Relaxed surfaces of HfNbGaC (P-3m1)

Miller indices refer to the conventional cell with roughly a = 3.2 Å, c = 13.7 Å. A slab's termination, or an adsorbate's site, needn't be the most stable one. Unless it was free, the lattice is the bulk crystal's, which may come from another functional.

A (0001) slab (2 C, 2 Ga, 2 Hf and 2 Nb atoms), relaxed in RPBE with the first 3 atoms held:
8
Lattice="3.2362 0 0 -1.6181 2.8026 0 0 0 26.6332" pbc="T T F"
C 0 0 10.891
Nb 1.618 0.934 12.079
Ga 0 1.868 14.282
Ga 1.618 0.934 7.501
Nb 0 1.868 9.702
Hf 1.618 0.934 16.586
C 0 0 17.862
Hf 0 1.868 19.148

A (0001) slab with CO added as an adsorbate (7 C, 6 Ga, 6 Hf, 6 Nb and 1 O atoms), relaxed in RPBE with the first 15 atoms held:
26
Lattice="0 5.6053 0 -4.8543 2.8026 0 0 0 26.6332" pbc="T T F"
Ga -1.618 0.934 6.251
Ga -3.236 3.737 6.251
Ga 0 3.737 6.251
Nb -3.236 1.868 8.452
Nb 0 1.868 8.452
Nb -1.618 4.671 8.452
C 0 0 9.641
C -1.618 2.803 9.641
C -3.236 5.605 9.641
Nb -1.618 0.934 10.829
Nb -3.236 3.737 10.829
Nb 0 3.737 10.829
Ga -3.236 1.868 13.032
Ga 0 1.868 13.032
Ga -1.618 4.671 13.032
Hf -3.243 3.74 15.294
Hf -1.615 0.932 15.36
Hf -4.851 6.537 15.361
C -4.838 2.809 16.593
C -1.654 2.823 16.592
C -3.234 5.587 16.593
Hf -3.239 1.902 17.93
Hf -1.649 4.656 17.93
Hf -4.795 4.636 17.971
C -3.317 3.782 19.233
O -2.184 3.129 19.572

A (0001) slab with CO added as an adsorbate (7 C, 6 Ga, 6 Hf, 6 Nb and 1 O atoms), relaxed in RPBE with the first 15 atoms held:
26
Lattice="0 5.6053 0 -4.8543 2.8026 0 0 0 26.6332" pbc="T T F"
Ga -1.618 0.934 6.251
Ga -3.236 3.737 6.251
Ga 0 3.737 6.251
Nb -3.236 1.868 8.452
Nb 0 1.868 8.452
Nb -1.618 4.671 8.452
C 0 0 9.641
C -1.618 2.803 9.641
C -3.236 5.605 9.641
Nb -1.618 0.934 10.829
Nb -3.236 3.737 10.829
Nb 0 3.737 10.829
Ga -3.236 1.868 13.032
Ga 0 1.868 13.032
Ga -1.618 4.671 13.032
Hf -3.218 3.736 15.34
Hf -4.844 6.524 15.34
Hf -1.635 0.944 15.358
C -0.014 0.008 16.538
C -1.612 2.798 16.629
C -3.229 5.602 16.629
Hf -4.846 4.653 17.901
Hf -1.599 4.673 17.901
Hf -3.292 1.901 17.97
C -4.756 2.746 19.279
O -1.063 0.614 19.49
